Relaxed point defects in GaN (F-43m)

Each is one defect in a periodic cell, named by the atoms that it adds and removes. Nearby atoms may have rearranged, and its site needn't be the most stable one. Unless it was free, the lattice is the bulk crystal's, which may come from another functional.

One interstitial P atom (Ga27N27P, charge +1), loosely relaxed in r2SCAN:
55
Lattice="-6.7466 0 6.7466 0 6.7466 6.7466 -6.7466 6.7466 0" pbc="T T T"
Ga -2.236 4.42 2.233
Ga -8.796 6.847 2.248
Ga -6.717 4.44 2.277
Ga -4.481 6.67 2.257
N -3.364 3.318 3.375
N -5.615 5.58 3.392
N -7.773 7.935 3.409
Ga -4.496 4.44 4.494
Ga -2.21 6.631 4.52
Ga -6.754 6.706 4.509
Ga -8.971 8.975 4.519
Ga -6.705 11.168 4.481
Ga -4.416 8.859 4.571
Ga -11.191 6.834 4.726
N -5.625 3.328 5.625
N -7.882 5.578 5.618
N -3.372 5.551 5.636
N -5.65 7.871 5.609
N -10.084 7.954 5.747
N -7.869 10.121 5.654
Ga -4.497 6.768 6.615
Ga -6.75 4.483 6.725
Ga -8.985 6.703 6.744
Ga -6.728 13.386 6.737
Ga -11.301 8.972 6.783
Ga -6.747 8.977 6.754
Ga -9.021 11.212 6.798
Ga -4.46 11.167 6.773
N -5.773 5.838 7.697
N -7.834 3.322 7.857
N -10.097 5.567 7.876
N -12.362 7.769 7.858
N -3.357 7.792 7.868
N -7.933 7.905 7.856
N -5.608 10.067 7.888
N -7.856 12.308 7.9
N -10.204 10.029 7.958
Ga -13.478 8.92 8.933
Ga -6.925 6.769 8.957
Ga -4.472 8.959 8.987
Ga -4.557 5.862 9.132
Ga -8.974 8.923 9.083
P -10.921 10.541 9.463
N -7.84 5.533 10.109
N -5.579 7.735 10.092
N -12.357 9.88 10.116
N -7.821 10.063 10.138
N -10.085 7.737 10.154
N -9.829 12.822 10.357
Ga -9.05 11.203 11.189
Ga -6.733 8.937 11.255
N -7.838 7.781 12.368
N -10.093 10.049 12.418
N -12.316 12.286 12.361
Ga -8.948 8.942 13.482

One interstitial P atom (Ga27N27P, charge +3), loosely relaxed in r2SCAN:
55
Lattice="-6.7466 0 6.7466 0 6.7466 6.7466 -6.7466 6.7466 0" pbc="T T T"
Ga -4.481 4.514 0.127
Ga -0.181 2.068 2.147
Ga -4.479 2.277 2.232
Ga -6.718 4.516 2.232
Ga -2.27 4.475 2.238
Ga -4.521 6.728 2.238
N -3.371 3.364 3.384
N -5.631 5.625 3.384
N -7.937 7.804 3.401
Ga -0.167 4.361 4.404
Ga -4.634 8.832 4.403
Ga -6.731 2.266 4.496
Ga -4.509 4.486 4.502
Ga -2.304 6.692 4.464
Ga -6.724 6.776 4.515
Ga -8.966 9.018 4.515
Ga -4.435 0.432 4.585
Ga -8.567 4.563 4.583
N -5.629 3.366 5.649
N -3.396 5.6 5.634
N -5.622 7.856 5.684
N -7.887 10.119 5.686
N -7.739 5.694 5.772
N -10.048 8.004 5.772
Ga -0.09 6.753 6.729
Ga -2.24 8.902 6.734
Ga -6.713 4.48 6.806
Ga -2.307 4.475 6.768
Ga -4.521 6.689 6.768
Ga -8.953 6.79 6.81
Ga -11.262 9.031 6.808
Ga -6.752 8.989 6.78
N -7.951 3.343 7.798
N -12.401 7.792 7.798
N -10.106 5.638 7.871
N -5.621 5.595 7.947
N -7.846 7.896 7.944
N -3.398 7.853 7.856
N -10.147 10.123 7.949
N -5.606 10.135 7.859
N -7.887 12.343 7.855
Ga -4.78 4.218 8.929
Ga -6.744 6.741 9.032
Ga -2.261 6.734 8.992
Ga -9.001 8.999 9.033
N -7.896 5.602 10.101
N -10.141 7.848 10.102
N -5.615 7.921 10.107
N -12.652 9.837 10.066
N -7.822 10.128 10.107
N -9.846 12.646 10.564
P -10.965 11.531 10.998
N -10.267 10.355 12.079
N -12.142 12.223 12.083
N -7.895 7.846 12.29

One interstitial P atom (Ga27N27P, charge +5), loosely relaxed in r2SCAN:
55
Lattice="-6.7466 0 6.7466 0 6.7466 6.7466 -6.7466 6.7466 0" pbc="T T T"
Ga -0.046 0.045 0.048
Ga -2.167 2.167 0.059
Ga -4.486 4.484 0.28
Ga -2.161 0.061 2.163
Ga -0.06 2.162 2.165
Ga -4.488 2.255 2.259
Ga -6.719 4.482 2.261
Ga -2.256 4.489 2.259
Ga -4.485 6.716 2.261
N -3.361 3.361 3.368
N -5.612 5.609 3.37
N -7.859 7.859 3.385
Ga -4.488 0.276 4.488
Ga -6.718 2.257 4.487
Ga -2.254 2.252 4.494
Ga -8.708 4.488 4.491
Ga -4.486 4.485 4.492
Ga -0.279 4.486 4.488
Ga -6.72 6.718 4.496
Ga -2.258 6.717 4.487
Ga -4.489 8.705 4.492
N -5.613 3.363 5.617
N -7.84 5.638 5.645
N -3.363 5.61 5.617
N -5.638 7.838 5.645
N -10.083 7.881 5.644
N -7.883 10.08 5.644
Ga -4.483 2.256 6.721
Ga -6.719 4.492 6.722
Ga -2.256 4.48 6.722
Ga -4.491 6.718 6.722
Ga -8.97 6.75 6.755
Ga -6.751 8.967 6.755
N -5.642 5.643 7.842
N -10.083 10.08 7.845
N -7.862 3.384 7.864
N -10.083 5.638 7.889
N -12.334 7.856 7.863
N -7.864 7.862 7.864
N -3.384 7.861 7.864
N -5.639 10.079 7.889
N -7.857 12.333 7.863
Ga -4.489 4.49 8.707
Ga -6.754 6.754 8.97
Ga -8.971 8.969 8.974
N -7.885 5.643 10.083
N -10.083 7.839 10.088
N -5.643 7.884 10.083
N -7.842 10.08 10.088
N -12.205 10.273 10.285
N -10.273 12.2 10.285
P -11.242 11.238 11.238
N -10.282 10.281 12.208
N -12.202 12.198 12.212
N -7.859 7.858 12.336

One interstitial P atom (Ga27N27P, charge -2, atomic moments summing to 0.7 μB), loosely relaxed in r2SCAN:
55
Lattice="-6.7466 0 6.7466 0 6.7466 6.7466 -6.7466 6.7466 0" pbc="T T T"
Ga -2.241 2.194 0.083
Ga -4.479 4.495 0.089
Ga -6.78 6.731 0.083
Ga -0.008 2.223 2.224
Ga -4.481 2.218 2.285
Ga -6.754 4.493 2.289
Ga -2.215 4.487 2.278
Ga -8.962 6.756 2.277
Ga -4.488 6.761 2.282
N -3.345 3.356 3.393
N -5.617 5.629 3.397
N -7.863 7.859 3.371
Ga -4.486 4.486 4.488
Ga -6.738 6.782 4.524
Ga -8.944 8.982 4.524
Ga -8.963 4.449 4.603
Ga -11.276 6.753 4.599
N -5.637 3.339 5.543
N -3.349 5.624 5.599
N -5.587 7.893 5.638
N -7.834 10.13 5.639
N -7.848 5.627 5.658
N -10.101 7.87 5.657
Ga -4.532 2.191 6.698
Ga -6.784 4.446 6.699
Ga -4.477 6.78 6.696
Ga -8.941 11.244 6.698
Ga -8.967 6.757 6.778
Ga -6.728 8.991 6.76
N -5.719 5.74 7.641
N -9.982 10.003 7.64
N -7.893 3.354 7.885
N -10.086 5.638 7.933
N -12.368 7.827 7.886
N -3.377 7.819 7.911
N -7.848 7.873 7.913
N -5.618 10.102 7.94
N -7.899 12.343 7.913
Ga -4.811 4.163 8.291
Ga -6.685 6.702 8.985
Ga -9.019 9.037 8.985
N -7.834 5.62 10.135
N -5.611 7.843 10.146
N -10.102 7.889 10.137
N -7.878 10.11 10.148
N -12.657 9.815 10.336
P -11.083 11.382 10.256
N -9.819 12.644 10.393
Ga -8.972 6.75 11.225
Ga -6.766 8.954 11.223
Ga -11.196 9.075 11.263
Ga -13.404 11.268 11.265
N -7.87 7.85 12.404
N -10.068 10.076 12.565
N -12.395 12.393 12.562

One interstitial P atom (Ga27N27P, atomic moments summing to 0.7 μB), loosely relaxed in r2SCAN:
55
Lattice="-6.7466 0 6.7466 0 6.7466 6.7466 -6.7466 6.7466 0" pbc="T T T"
Ga -2.234 4.443 2.267
Ga -0.082 2.39 2.375
Ga -4.286 6.475 2.52
N -3.414 3.379 3.374
N -5.705 5.562 3.443
N -7.896 7.878 3.365
Ga -2.233 2.273 4.433
Ga -4.538 4.483 4.512
Ga -6.823 6.747 4.53
Ga -4.523 8.976 4.54
Ga -2.231 6.723 4.55
N -10.109 7.91 5.433
N -5.694 3.393 5.61
N -7.972 5.65 5.649
N -3.416 5.624 5.616
N -5.685 7.873 5.635
N -7.883 10.14 5.598
Ga -4.266 2.502 6.501
Ga -0.083 6.589 6.577
Ga -6.82 4.533 6.744
Ga -2.229 4.564 6.714
Ga -4.544 6.753 6.743
Ga -9.194 6.802 6.797
Ga -6.819 8.982 6.761
Ga -2.265 8.985 6.752
Ga -4.526 11.194 6.76
N -10.092 10.313 7.833
N -7.892 3.375 7.873
N -10.118 5.443 7.914
N -5.684 5.644 7.865
P -12.386 7.769 7.945
N -10.773 7.914 7.857
N -7.953 7.882 7.869
N -3.409 7.875 7.868
N -5.686 10.108 7.872
N -7.895 12.379 7.859
Ga -4.521 4.555 8.972
Ga -6.821 6.772 8.971
Ga -2.269 6.759 8.979
Ga -9.178 8.96 8.952
Ga -4.544 8.998 8.989
Ga -6.816 11.22 8.998
N -7.884 5.606 10.132
N -5.685 7.88 10.099
N -7.961 10.105 10.103
N -12.331 10.154 10.145
N -10.137 12.389 10.098
N -10.103 7.827 10.293
Ga -4.524 6.766 11.181
Ga -6.815 9.001 11.215
Ga -13.477 11.238 11.227
Ga -9.047 11.249 11.244
N -12.33 12.318 12.309
N -7.891 7.865 12.37
N -10.138 10.101 12.383

One interstitial P atom (Ga27N27P, charge +2, atomic moments summing to 0.7 μB), loosely relaxed in r2SCAN:
55
Lattice="-6.7466 0 6.7466 0 6.7466 6.7466 -6.7466 6.7466 0" pbc="T T T"
Ga -2.254 4.419 2.234
Ga -4.488 2.234 2.256
Ga -4.491 6.669 2.255
Ga -8.736 6.827 2.283
N -3.369 3.312 3.38
N -5.619 5.575 3.393
N -7.759 7.951 3.424
Ga -4.509 4.425 4.49
Ga -2.232 6.631 4.51
Ga -6.747 6.702 4.51
Ga -4.425 8.887 4.547
Ga -8.974 8.983 4.525
Ga -6.717 11.201 4.484
Ga -11.199 6.824 4.757
N -5.634 3.314 5.626
N -3.381 5.536 5.627
N -7.863 5.583 5.637
N -5.65 7.886 5.591
N -7.859 10.126 5.646
N -10.076 7.95 5.749
Ga -4.526 6.738 6.567
Ga -6.76 4.451 6.734
Ga -2.224 8.91 6.744
Ga -6.735 13.384 6.748
Ga -4.564 2.207 6.772
Ga -8.986 6.702 6.753
Ga -6.746 8.984 6.752
Ga -9.008 11.217 6.782
Ga -4.465 11.17 6.775
N -5.752 5.778 7.742
N -7.868 3.306 7.855
N -10.103 5.569 7.875
N -3.402 7.713 7.922
N -12.372 7.773 7.864
N -7.915 7.895 7.854
N -10.217 10.04 7.936
N -5.609 10.064 7.888
N -7.856 12.294 7.908
Ga -13.479 8.94 8.927
Ga -6.929 6.744 8.967
Ga -6.715 11.176 9.028
Ga -4.448 6.082 9.062
Ga -8.956 8.904 9.077
P -10.881 10.57 9.392
N -12.324 9.99 10.041
N -7.863 5.533 10.108
N -5.569 7.716 10.094
N -10.098 7.757 10.143
N -7.829 10.053 10.146
N -9.83 12.785 10.391
Ga -9.007 11.197 11.236
Ga -6.746 8.917 11.269
N -7.859 7.763 12.376
N -10.099 10.042 12.411
N -12.325 12.286 12.372

One interstitial P atom (Ga27N27P, charge +4, atomic moments summing to 0.7 μB), loosely relaxed in r2SCAN:
55
Lattice="-6.7466 0 6.7466 0 6.7466 6.7466 -6.7466 6.7466 0" pbc="T T T"
Ga -0.046 0.043 0.053
Ga -2.177 2.178 0.058
Ga -4.487 4.485 0.278
Ga -2.179 0.045 2.191
Ga -0.049 2.182 2.192
Ga -4.478 2.246 2.251
Ga -6.726 4.491 2.253
Ga -2.247 4.478 2.251
Ga -4.495 6.725 2.253
N -3.362 3.362 3.368
N -5.611 5.609 3.369
N -7.859 7.858 3.382
Ga -4.48 0.265 4.48
Ga -2.247 2.245 4.483
Ga -6.723 2.252 4.494
Ga -8.715 4.498 4.48
Ga -4.486 4.485 4.487
Ga -0.268 4.477 4.479
Ga -6.726 6.725 4.485
Ga -2.252 6.721 4.494
Ga -4.498 8.715 4.482
N -5.61 3.364 5.614
N -7.837 5.638 5.645
N -3.365 5.608 5.614
N -5.636 7.834 5.645
N -10.084 7.884 5.644
N -7.885 10.08 5.645
Ga -4.493 2.251 6.727
Ga -6.724 4.483 6.727
Ga -2.251 4.489 6.727
Ga -4.482 6.722 6.727
Ga -8.972 6.748 6.753
Ga -6.748 8.969 6.753
N -5.639 5.639 7.843
N -10.085 10.082 7.845
N -7.862 3.379 7.859
N -10.081 5.64 7.894
N -12.343 7.857 7.861
N -7.863 7.862 7.863
N -3.378 7.86 7.859
N -5.64 10.077 7.893
N -7.857 12.34 7.86
Ga -4.489 4.488 8.728
Ga -6.751 6.751 8.97
Ga -8.974 8.971 8.975
N -7.885 5.643 10.084
N -10.082 7.837 10.088
N -5.643 7.885 10.084
N -7.839 10.079 10.088
N -12.197 10.276 10.284
N -10.28 12.196 10.284
P -11.24 11.238 11.253
N -10.284 10.281 12.202
N -12.195 12.194 12.205
N -7.86 7.859 12.342

One interstitial S atom (Ga27N27S, charge -2), loosely relaxed in r2SCAN:
55
Lattice="-6.7466 0 6.7466 0 6.7466 6.7466 -6.7466 6.7466 0" pbc="T T T"
Ga -2.23 2.226 0.149
Ga -4.54 4.54 0.149
N -3.385 3.383 1.018
Ga -4.437 2.33 2.112
Ga -2.332 4.437 2.112
N -5.635 5.632 3.312
N -7.879 7.879 3.312
N -3.384 3.383 3.525
Ga -8.832 4.682 4.243
Ga -4.684 8.831 4.243
Ga -6.757 6.755 4.425
Ga -2.263 2.262 4.459
Ga -4.504 4.502 4.462
N -5.633 3.382 5.558
N -3.384 5.633 5.558
N -7.849 5.662 5.561
N -5.664 7.848 5.561
N -10.13 7.879 5.556
N -7.88 10.13 5.556
Ga -4.513 2.251 6.679
Ga -6.717 4.509 6.682
Ga -2.254 4.512 6.678
Ga -4.511 6.716 6.681
Ga -9.002 6.795 6.678
Ga -6.797 9.002 6.679
N -7.647 3.394 7.815
N -5.635 5.634 7.812
N -10.121 5.872 7.813
N -3.395 7.642 7.814
N -12.388 7.873 7.808
N -7.876 7.874 7.811
N -10.128 10.127 7.819
N -5.869 10.119 7.814
N -7.875 12.387 7.808
Ga -6.744 2.252 8.92
Ga -4.515 4.515 8.938
Ga -2.252 6.743 8.921
Ga -11.265 6.77 8.92
Ga -6.755 6.754 8.941
Ga -8.995 8.993 8.94
Ga -6.773 11.261 8.919
N -10.127 7.834 10.035
N -12.425 10.135 10.032
N -7.837 10.124 10.034
N -10.136 12.425 10.034
N -7.891 5.623 10.05
N -5.625 7.89 10.05
Ga -6.766 4.517 11.187
Ga -8.997 6.747 11.189
Ga -4.519 6.766 11.187
Ga -6.748 8.996 11.189
S -10.131 10.129 12.001
N -7.889 7.888 12.327
N -12.374 12.373 12.327
Ga -6.759 6.757 13.416

One interstitial S atom (Ga27N27S), loosely relaxed in r2SCAN:
55
Lattice="-6.7466 0 6.7466 0 6.7466 6.7466 -6.7466 6.7466 0" pbc="T T T"
Ga -4.478 4.474 0.038
Ga -2.147 0.059 2.204
Ga -6.78 8.923 2.228
Ga -4.466 2.226 2.253
Ga -6.726 4.486 2.253
N -3.34 3.351 3.379
N -5.601 5.612 3.38
N -7.862 7.836 3.389
N -6.011 9.694 3.723
Ga -4.46 4.492 4.488
Ga -6.747 6.717 4.508
Ga -8.984 8.95 4.507
Ga -4.446 8.852 4.632
Ga -6.854 11.254 4.634
N -5.592 3.361 5.597
N -7.877 5.589 5.618
N -3.323 5.63 5.604
N -10.111 7.82 5.618
N -5.643 7.807 5.682
N -7.896 10.055 5.682
Ga -6.727 4.485 6.701
Ga -4.441 6.799 6.69
Ga -11.214 8.972 6.701
Ga -8.901 11.259 6.69
Ga -8.925 2.255 6.771
Ga -8.983 6.715 6.754
Ga -13.444 6.775 6.773
Ga -6.746 8.953 6.785
N -5.62 5.698 7.722
N -9.999 10.08 7.722
N -7.809 3.381 7.886
N -10.096 5.604 7.902
N -7.869 7.828 7.902
N -12.318 7.893 7.887
N -3.327 7.878 7.855
N -5.611 10.087 7.893
N -7.82 12.373 7.856
Ga -4.161 4.79 8.474
Ga -8.962 4.479 9.007
Ga -11.22 6.738 9.008
Ga -6.701 6.706 8.992
Ga -8.992 8.997 8.991
N -7.837 5.603 10.135
N -5.594 7.839 10.111
N -10.098 7.864 10.136
N -7.859 10.104 10.111
N -9.947 12.498 10.07
S -11.563 10.888 10.29
Ga -8.941 6.759 11.235
Ga -6.718 8.98 11.22
Ga -9.004 11.215 11.225
Ga -11.232 13.438 11.226
N -7.826 7.873 12.375
N -10.066 10.076 12.461
N -12.372 12.378 12.462

One interstitial S atom (Ga27N27S, charge +2), loosely relaxed in r2SCAN:
55
Lattice="-6.7466 0 6.7466 0 6.7466 6.7466 -6.7466 6.7466 0" pbc="T T T"
Ga -2.227 2.225 0.123
Ga -4.482 4.48 0.104
Ga -6.746 6.744 0.135
Ga -4.506 2.249 2.336
Ga -6.725 4.464 2.34
Ga -2.25 4.504 2.337
Ga -9.005 6.716 2.297
Ga -4.466 6.721 2.339
Ga -6.719 9.002 2.296
N -3.368 3.366 3.444
N -5.61 5.608 3.448
N -7.869 7.867 3.389
Ga -4.488 4.486 4.539
Ga -6.751 6.75 4.524
Ga -8.982 8.98 4.53
Ga -6.747 2.213 4.581
Ga -2.216 6.745 4.581
Ga -11.3 6.786 4.652
Ga -6.788 11.297 4.654
N -7.967 5.649 5.562
N -10.072 7.826 5.638
N -5.65 7.966 5.564
N -7.828 10.069 5.638
N -5.594 3.38 5.757
N -3.382 5.591 5.757
Ga -6.959 4.51 6.669
Ga -4.513 6.954 6.671
Ga -8.981 6.735 6.806
Ga -11.207 8.819 6.755
Ga -6.738 8.979 6.807
Ga -8.821 11.205 6.755
N -5.864 5.859 7.495
Ga -4.533 4.527 7.567
N -9.974 9.974 7.721
N -10.098 5.619 7.943
N -7.865 7.862 7.918
N -5.621 10.096 7.943
N -7.851 3.391 7.962
N -3.393 7.849 7.962
N -12.335 7.864 7.976
N -7.865 12.334 7.977
Ga -6.734 6.733 9.042
Ga -8.971 8.968 9.047
S -11.593 11.59 9.723
N -7.864 5.615 10.202
N -10.081 7.859 10.193
N -5.617 7.864 10.201
N -7.861 10.078 10.193
N -12.299 10.17 10.317
N -10.168 12.295 10.318
Ga -11.147 8.985 11.321
Ga -8.986 11.145 11.321
N -7.857 7.855 12.484
N -10.091 10.089 12.492
N -12.372 12.371 12.514

One interstitial S atom (Ga27N27S, charge +4), loosely relaxed in r2SCAN:
55
Lattice="-6.7466 0 6.7466 0 6.7466 6.7466 -6.7466 6.7466 0" pbc="T T T"
Ga -0.038 0.037 0.041
Ga -2.194 2.193 0.043
Ga -4.585 4.585 0.067
Ga -2.184 0.055 2.182
Ga -0.053 2.185 2.183
Ga -6.695 4.5 2.226
Ga -4.503 6.693 2.226
Ga -4.507 2.274 2.277
Ga -2.274 4.506 2.277
N -3.386 3.386 3.389
N -5.636 5.633 3.392
N -7.882 7.882 3.389
Ga -6.696 2.218 4.51
Ga -2.274 2.273 4.506
Ga -8.526 4.544 4.527
Ga -4.505 4.503 4.51
Ga -2.22 6.694 4.509
Ga -6.755 6.754 4.496
Ga -4.546 8.525 4.526
Ga -4.579 0.06 4.584
Ga -0.062 4.578 4.583
N -5.634 3.383 5.642
N -3.384 5.631 5.642
N -10.111 7.857 5.612
N -7.858 10.109 5.611
N -7.826 5.702 5.708
N -5.703 7.825 5.709
Ga -4.501 2.216 6.699
Ga -2.218 4.498 6.699
Ga -6.754 4.492 6.753
Ga -9.021 6.787 6.79
Ga -4.492 6.752 6.753
Ga -6.789 9.02 6.792
N -5.704 5.705 7.831
N -10.082 10.079 7.787
N -7.884 3.391 7.882
N -10.113 5.608 7.863
N -12.351 7.886 7.895
N -7.898 7.896 7.902
N -3.393 7.883 7.881
N -5.609 10.112 7.863
N -7.888 12.35 7.895
Ga -4.529 4.53 8.517
Ga -6.789 6.788 9.025
Ga -9.01 9.007 9.019
N -7.857 5.608 10.117
N -10.088 7.777 10.096
N -5.609 7.856 10.117
N -7.78 10.085 10.095
N -12.213 10.253 10.287
N -10.255 12.21 10.287
S -10.626 10.624 10.633
N -10.281 10.28 12.218
N -7.891 7.889 12.357
N -12.426 12.425 12.427

One interstitial S atom (Ga27N27S, charge -1, atomic moments summing to 0.7 μB), loosely relaxed in r2SCAN:
55
Lattice="-6.7466 0 6.7466 0 6.7466 6.7466 -6.7466 6.7466 0" pbc="T T T"
Ga -4.478 4.474 0.04
Ga -2.188 0.019 2.202
Ga -6.788 8.913 2.23
Ga -4.467 2.221 2.254
Ga -6.732 4.485 2.255
Ga -2.214 4.472 2.265
Ga -4.481 6.738 2.266
N -3.342 3.342 3.382
N -5.61 5.61 3.383
N -7.869 7.829 3.384
Ga -4.469 4.483 4.48
Ga -6.747 6.723 4.517
Ga -8.978 8.95 4.516
Ga -4.453 8.879 4.616
Ga -6.826 11.245 4.617
N -3.326 5.627 5.542
N -5.602 3.351 5.598
N -7.867 5.591 5.632
N -10.11 7.83 5.632
N -5.621 7.811 5.683
N -7.893 10.076 5.684
Ga -6.739 4.477 6.713
Ga -2.199 4.528 6.714
Ga -4.424 6.755 6.715
Ga -11.223 8.961 6.713
Ga -8.935 2.25 6.771
Ga -8.977 6.722 6.758
Ga -13.449 6.762 6.773
Ga -6.744 8.955 6.78
N -5.691 5.687 7.713
N -10.01 10.008 7.713
N -7.822 3.366 7.885
N -10.096 5.604 7.908
N -7.863 7.837 7.907
N -12.333 7.878 7.887
N -3.326 7.906 7.861
N -5.612 10.087 7.898
N -7.795 12.373 7.863
Ga -4.074 4.877 8.389
Ga -6.704 6.695 8.982
Ga -9.005 8.995 8.983
N -7.833 5.597 10.132
N -5.596 7.832 10.116
N -10.103 7.866 10.134
N -7.867 10.102 10.117
S -11.509 10.938 10.228
N -9.914 12.531 10.199
N -12.724 9.728 10.422
Ga -8.945 6.754 11.217
Ga -6.724 8.974 11.217
Ga -8.997 11.221 11.253
Ga -11.227 13.446 11.253
N -7.831 7.866 12.374
N -10.07 10.078 12.462
N -12.369 12.372 12.462

One interstitial S atom (Ga27N27S, charge +1, atomic moments summing to 0.7 μB), loosely relaxed in r2SCAN:
55
Lattice="-6.7466 0 6.7466 0 6.7466 6.7466 -6.7466 6.7466 0" pbc="T T T"
Ga -4.477 4.485 0.034
Ga -2.177 0.041 2.211
Ga -0.069 2.129 2.191
Ga -6.717 4.491 2.247
Ga -4.465 2.237 2.251
N -3.338 3.355 3.379
N -5.595 5.615 3.377
N -7.879 7.822 3.385
N -6.045 9.712 3.69
Ga -6.71 2.244 4.484
Ga -8.956 4.487 4.491
Ga -4.461 4.491 4.488
Ga -6.747 6.71 4.495
Ga -8.991 8.95 4.502
Ga -0.147 4.555 4.68
Ga -4.389 8.814 4.661
N -5.585 3.365 5.61
N -7.859 5.597 5.628
N -3.327 5.632 5.608
N -10.102 7.823 5.623
N -5.639 7.819 5.659
N -7.897 10.058 5.673
Ga -6.72 4.481 6.715
Ga -4.445 6.794 6.698
Ga -11.211 8.969 6.706
Ga -8.906 11.258 6.693
Ga -8.929 2.253 6.763
Ga -8.977 6.718 6.756
Ga -13.454 6.775 6.771
Ga -6.74 8.968 6.78
N -9.987 10.067 7.732
N -5.609 5.688 7.762
N -7.817 3.378 7.884
N -10.091 5.604 7.895
N -7.854 7.832 7.891
N -12.318 7.883 7.884
N -3.334 7.882 7.853
N -5.604 10.095 7.881
N -7.829 12.373 7.86
Ga -4.141 4.765 8.476
Ga -8.965 4.48 9.006
Ga -11.217 6.731 9.001
Ga -6.703 6.733 9
Ga -8.96 8.992 8.988
N -7.833 5.607 10.131
N -10.091 7.867 10.124
N -5.588 7.851 10.117
N -7.848 10.112 10.113
N -10 12.454 10.075
S -11.619 10.824 10.292
Ga -8.942 6.758 11.237
Ga -11.229 13.472 11.244
N -7.828 7.877 12.373
N -10.063 10.097 12.43
N -12.37 12.386 12.447

One interstitial S atom (Ga27N27S, charge +3, atomic moments summing to 0.8 μB), loosely relaxed in r2SCAN:
55
Lattice="-6.7466 0 6.7466 0 6.7466 6.7466 -6.7466 6.7466 0" pbc="T T T"
Ga -2.232 2.23 0.124
Ga -4.48 4.478 0.107
Ga -6.739 6.736 0.135
Ga -4.509 2.257 2.339
Ga -6.717 4.461 2.347
Ga -2.258 4.507 2.34
Ga -8.991 6.729 2.278
Ga -4.463 6.713 2.346
Ga -6.731 8.989 2.276
N -3.367 3.365 3.445
N -7.869 7.868 3.389
N -5.612 5.609 3.451
Ga -4.488 4.486 4.512
Ga -6.752 6.751 4.518
Ga -8.981 8.98 4.524
Ga -6.745 2.218 4.602
Ga -2.22 6.743 4.602
Ga -11.31 6.789 4.648
Ga -6.79 11.308 4.647
N -7.968 5.655 5.564
N -10.073 7.818 5.628
N -5.656 7.967 5.566
N -7.82 10.072 5.627
N -5.57 3.406 5.797
N -3.408 5.568 5.798
Ga -6.993 4.517 6.695
Ga -4.519 6.989 6.696
Ga -8.989 6.734 6.807
Ga -11.194 8.789 6.783
Ga -6.736 8.988 6.807
Ga -8.792 11.19 6.784
Ga -4.528 4.525 7.349
N -5.861 5.856 7.552
N -9.992 9.988 7.77
N -10.098 5.619 7.944
N -7.876 7.874 7.909
N -5.622 10.097 7.944
N -7.861 3.39 7.971
N -12.334 7.851 7.984
N -3.393 7.858 7.972
N -7.854 12.332 7.985
Ga -6.768 6.766 9.059
Ga -8.969 8.965 9.073
S -11.595 11.596 9.703
N -7.869 5.62 10.206
N -10.08 7.845 10.205
N -5.622 7.867 10.206
N -7.848 10.075 10.205
N -12.241 10.182 10.25
N -10.181 12.238 10.254
Ga -11.139 8.979 11.324
Ga -8.98 11.136 11.324
N -7.855 7.853 12.496
N -10.093 10.091 12.489
N -12.366 12.364 12.504

One interstitial Cl atom (ClGa27N27, charge -1), relaxed in r2SCAN:
55
Lattice="-6.7466 0 6.7466 0 6.7466 6.7466 -6.7466 6.7466 0" pbc="T T T"
Ga -0.014 0.007 0.006
Ga -2.251 2.25 0.045
Ga -4.517 4.515 0.042
Ga -4.524 6.722 2.249
Ga -2.245 0.045 2.251
Ga -0.046 2.245 2.252
Ga -6.723 4.521 2.251
Ga -2.258 4.513 2.259
N -3.386 3.382 3.389
N -5.637 5.636 3.393
N -7.879 7.879 3.394
Ga -4.516 0.038 4.52
Ga -6.729 2.251 4.52
Ga -4.515 4.512 4.516
Ga -0.039 4.511 4.516
Ga -2.253 6.727 4.519
Ga -6.756 6.759 4.495
Ga -9.004 9 4.517
Ga -8.903 4.609 4.598
Ga -4.6 8.904 4.594
N -5.637 3.385 5.642
N -3.388 5.635 5.641
N -10.129 7.875 5.642
N -7.878 10.126 5.639
N -7.827 5.683 5.693
N -5.681 7.831 5.69
Ga -4.522 2.245 6.727
Ga -2.249 4.517 6.726
Ga -6.756 4.487 6.765
Ga -9.025 6.757 6.763
Ga -4.488 6.756 6.764
Ga -6.757 9.025 6.761
N -10.13 10.125 7.675
N -5.677 5.677 7.844
N -7.834 7.835 7.844
N -7.88 3.387 7.884
N -10.129 5.636 7.881
N -12.389 7.874 7.878
N -3.388 7.878 7.884
N -5.636 10.127 7.882
N -7.878 12.383 7.88
Ga -4.588 4.587 8.909
Ga -8.927 8.92 8.911
Ga -6.757 6.755 9.031
Ga -4.516 9 9.005
N -7.879 5.635 10.133
N -10.141 7.673 10.131
N -5.638 7.876 10.134
N -12.582 10.117 10.131
Cl -10.125 10.136 10.146
N -7.671 10.138 10.133
N -10.119 12.593 10.134
N -7.882 7.879 12.384
N -12.382 12.377 12.383
N -10.13 10.127 12.594

One interstitial Cl atom (ClGa27N27, charge +1), loosely relaxed in r2SCAN:
55
Lattice="-6.7466 0 6.7466 0 6.7466 6.7466 -6.7466 6.7466 0" pbc="T T T"
Cl -6.422 7.079 1.222
Ga -2.249 0.018 2.247
Ga -6.728 4.499 2.246
N -3.374 3.373 3.364
N -5.581 5.638 3.397
N -7.859 7.912 3.4
Ga -0.004 4.444 4.442
Ga -2.303 6.742 4.441
Ga -2.27 2.238 4.492
Ga -8.965 4.528 4.515
Ga -4.51 4.478 4.49
Ga -6.72 6.774 4.512
N -5.627 3.362 5.624
N -3.385 5.616 5.598
N -7.842 5.65 5.637
N -10.13 7.866 5.624
N -5.592 7.901 5.627
N -7.876 10.11 5.599
Ga -0.382 6.364 6.193
Ga -4.429 2.317 6.698
Ga -2.334 4.415 6.698
Ga -6.721 4.518 6.746
Ga -8.974 6.772 6.746
Ga -4.481 6.759 6.742
Ga -6.734 9.013 6.741
Ga -8.966 2.254 6.755
Ga -11.237 4.527 6.755
N -7.999 12.241 7.831
N -7.837 3.385 7.88
N -5.595 5.632 7.874
N -10.108 5.656 7.879
N -7.86 7.897 7.874
N -3.349 7.882 7.861
N -10.108 10.131 7.893
N -5.611 10.144 7.861
N -11.974 8.263 8.217
Ga -9.002 4.491 8.979
Ga -6.734 6.758 8.978
Ga -8.954 9.04 9.004
Ga -4.49 9.003 8.972
Ga -11.2 11.283 9.005
Ga -6.745 2.447 9.147
Ga -11.046 6.75 9.144
N -7.87 5.622 10.107
N -5.612 7.88 10.103
N -7.844 10.158 10.131
N -10.082 12.394 10.132
N -10.042 7.956 10.186
N -12.285 10.196 10.187
Ga -4.487 6.759 11.214
Ga -6.734 9.006 11.213
Ga -11.196 9.043 11.293
N -7.935 7.901 12.266
N -12.338 12.306 12.27
N -10.076 10.163 12.41
